Relaxed structures: Fm-3m TiN(100) on P-421m BaS3(001)

5 cells of TiN(100) on 1 of BaS3(001), with [031] along [100]; the film is strained by +2.6% and +2.6% in the plane and −0.8% along its normal. The learned potential PET-MAD placed the film on the substrate, for up to three pairs of terminations. DFT then relaxed up to 6 Å on each side of the interface, with the rest of the substrate held and the rest of the film rigid, and the same atoms of each slab alone.

The interface (10 Ba, 30 N, 30 S and 30 Ti atoms), relaxed in r2SCAN+rVV10:
100
Lattice="6.8689 0 0 0 6.8689 0 0 0 48" pbc="T T F"
S 5.651 2.229 7.263
S 1.2 4.654 7.276
S 6.857 3.437 8.44
Ba 6.864 0.014 9.13
Ba 3.431 3.442 9.128
S 3.437 0.001 9.999
S 2.197 1.24 11.102
S 4.675 5.627 11.098
S 5.623 2.189 11.364
S 1.236 4.675 11.36
S 6.867 3.432 12.479
Ba 0 0 13.339
Ba 3.434 3.434 13.339
S 3.434 0 14.203
S 2.204 1.231 15.325
S 4.665 5.638 15.325
S 5.638 2.204 15.516
S 1.231 4.665 15.516
S 0 3.434 16.639
Ba 0 0 17.503
Ba 3.434 3.434 17.503
S 3.434 0 18.367
S 2.204 1.231 19.489
S 4.665 5.638 19.489
S 5.638 2.204 19.68
S 1.231 4.665 19.68
S 0 3.434 20.803
Ba 0 0 21.667
Ba 3.434 3.434 21.667
S 3.436 6.866 22.534
S 2.19 1.242 23.646
S 4.683 5.619 23.643
S 5.598 2.163 23.914
S 1.273 4.7 23.912
S 0.002 3.431 25.024
Ba 3.433 3.429 25.825
Ba 0 6.863 25.81
S 3.44 6.854 26.567
S 2.182 1.264 27.724
S 4.694 5.585 27.729
N 4.81 0.692 30.238
N 0.643 2.047 30.221
N 3.421 3.413 30.217
N 6.196 4.775 30.222
N 2.03 6.133 30.235
Ti 2.735 1.354 30.259
Ti 5.489 2.722 30.341
Ti 1.35 4.101 30.34
Ti 4.104 5.469 30.261
Ti 6.853 6.846 30.342
Ti 4.749 0.677 32.32
N 2.731 1.352 32.294
Ti 0.696 2.017 32.33
N 5.484 2.724 32.294
Ti 3.419 3.412 32.32
N 1.355 4.098 32.293
Ti 6.144 4.806 32.331
N 4.108 5.471 32.294
Ti 2.089 6.146 32.319
N 6.854 6.846 32.298
N 4.797 0.664 34.42
Ti 2.73 1.34 34.384
N 0.668 2.038 34.421
Ti 5.467 2.734 34.395
N 3.42 3.411 34.42
Ti 1.373 4.088 34.394
N 6.171 4.784 34.421
Ti 4.109 5.483 34.384
N 2.042 6.158 34.42
Ti 6.854 6.845 34.387
Ti 4.792 0.663 36.505
N 2.735 1.351 36.481
Ti 0.671 2.037 36.505
N 5.482 2.724 36.481
Ti 3.418 3.411 36.505
N 1.361 4.098 36.481
Ti 6.166 4.785 36.505
N 4.109 5.472 36.481
Ti 2.045 6.159 36.505
N 6.856 6.846 36.481
N 4.795 0.662 38.59
Ti 2.733 1.349 38.57
N 0.673 2.036 38.59
Ti 5.481 2.722 38.57
N 3.421 3.41 38.59
Ti 1.359 4.096 38.57
N 6.168 4.784 38.59
Ti 4.107 5.47 38.57
N 2.047 6.158 38.59
Ti 6.854 6.844 38.57
Ti 4.795 0.661 40.546
Ti 0.674 2.035 40.546
Ti 3.422 3.409 40.546
Ti 6.169 4.782 40.546
Ti 2.048 6.156 40.546
N 2.736 1.351 40.703
N 5.484 2.725 40.703
N 1.363 4.098 40.703
N 4.11 5.472 40.703
N 6.858 6.846 40.703

The slab of P-421m BaS3(001) alone (10 Ba and 30 S atoms), relaxed in r2SCAN+rVV10:
40
Lattice="6.8689 0 0 0 6.8689 0 0 0 33.6" pbc="T T F"
S 5.651 2.229 6.566
S 1.2 4.654 6.579
S 6.857 3.437 7.743
Ba 6.864 0.014 8.433
Ba 3.431 3.442 8.431
S 3.437 0.001 9.303
S 2.197 1.24 10.405
S 4.675 5.627 10.401
S 5.623 2.189 10.668
S 1.236 4.675 10.664
S 6.867 3.432 11.782
Ba 0 0 12.643
Ba 3.434 3.434 12.643
S 3.434 0 13.506
S 2.204 1.231 14.629
S 4.665 5.638 14.629
S 5.638 2.204 14.82
S 1.231 4.665 14.82
S 0 3.434 15.943
Ba 0 0 16.806
Ba 3.434 3.434 16.806
S 3.434 0 17.67
S 2.204 1.231 18.793
S 4.665 5.638 18.793
S 5.638 2.204 18.984
S 1.231 4.665 18.984
S 0 3.434 20.106
Ba 0 0 20.97
Ba 3.434 3.434 20.97
S 3.435 6.866 21.807
S 2.197 1.236 22.927
S 4.675 5.627 22.925
S 5.627 2.19 23.205
S 1.243 4.674 23.21
S -0.001 3.43 24.308
Ba 0.001 0 25.19
Ba 3.438 3.432 25.19
S 3.44 6.864 25.827
S 2.229 1.206 27.008
S 4.652 5.653 27.009

The strained slab of Fm-3m TiN(100) alone (30 N and 30 Ti atoms), relaxed in r2SCAN+rVV10:
60
Lattice="6.8689 0 0 0 6.8689 0 0 0 24" pbc="T T F"
N 4.795 0.662 6.75
N 0.674 2.036 6.75
N 3.421 3.41 6.75
N 6.169 4.784 6.75
N 2.047 6.157 6.75
Ti 2.734 1.348 6.901
Ti 5.482 2.722 6.901
Ti 1.36 4.096 6.901
Ti 4.108 5.469 6.901
Ti 6.856 6.844 6.901
Ti 4.794 0.662 8.893
N 2.734 1.349 8.853
Ti 0.674 2.036 8.893
N 5.482 2.723 8.853
Ti 3.421 3.409 8.893
N 1.361 4.096 8.853
Ti 6.169 4.784 8.893
N 4.108 5.47 8.853
Ti 2.048 6.157 8.893
N 6.855 6.844 8.853
Ti 2.735 1.348 10.941
Ti 5.483 2.723 10.942
Ti 1.36 4.096 10.941
Ti 4.108 5.471 10.942
Ti 6.855 6.845 10.942
N 4.795 0.663 10.979
N 0.674 2.036 10.979
N 3.421 3.41 10.979
N 6.169 4.784 10.979
N 2.047 6.157 10.979
N 2.736 1.35 13.035
N 5.484 2.724 13.035
N 1.363 4.097 13.035
N 4.11 5.471 13.035
N 6.858 6.845 13.035
Ti 4.794 0.663 13.059
Ti 0.672 2.036 13.059
Ti 3.42 3.41 13.059
Ti 6.168 4.784 13.059
Ti 2.046 6.158 13.059
N 4.796 0.662 15.144
Ti 2.735 1.348 15.124
N 0.675 2.035 15.144
Ti 5.482 2.722 15.124
N 3.423 3.409 15.144
Ti 1.361 4.095 15.124
N 6.17 4.783 15.144
Ti 4.108 5.469 15.124
N 2.049 6.157 15.144
Ti 6.856 6.843 15.124
Ti 4.797 0.66 17.099
Ti 0.676 2.034 17.099
Ti 3.423 3.408 17.099
Ti 6.171 4.782 17.099
Ti 2.05 6.155 17.099
N 2.738 1.35 17.257
N 5.486 2.724 17.257
N 1.364 4.098 17.257
N 4.112 5.471 17.257
N 6.859 6.845 17.257
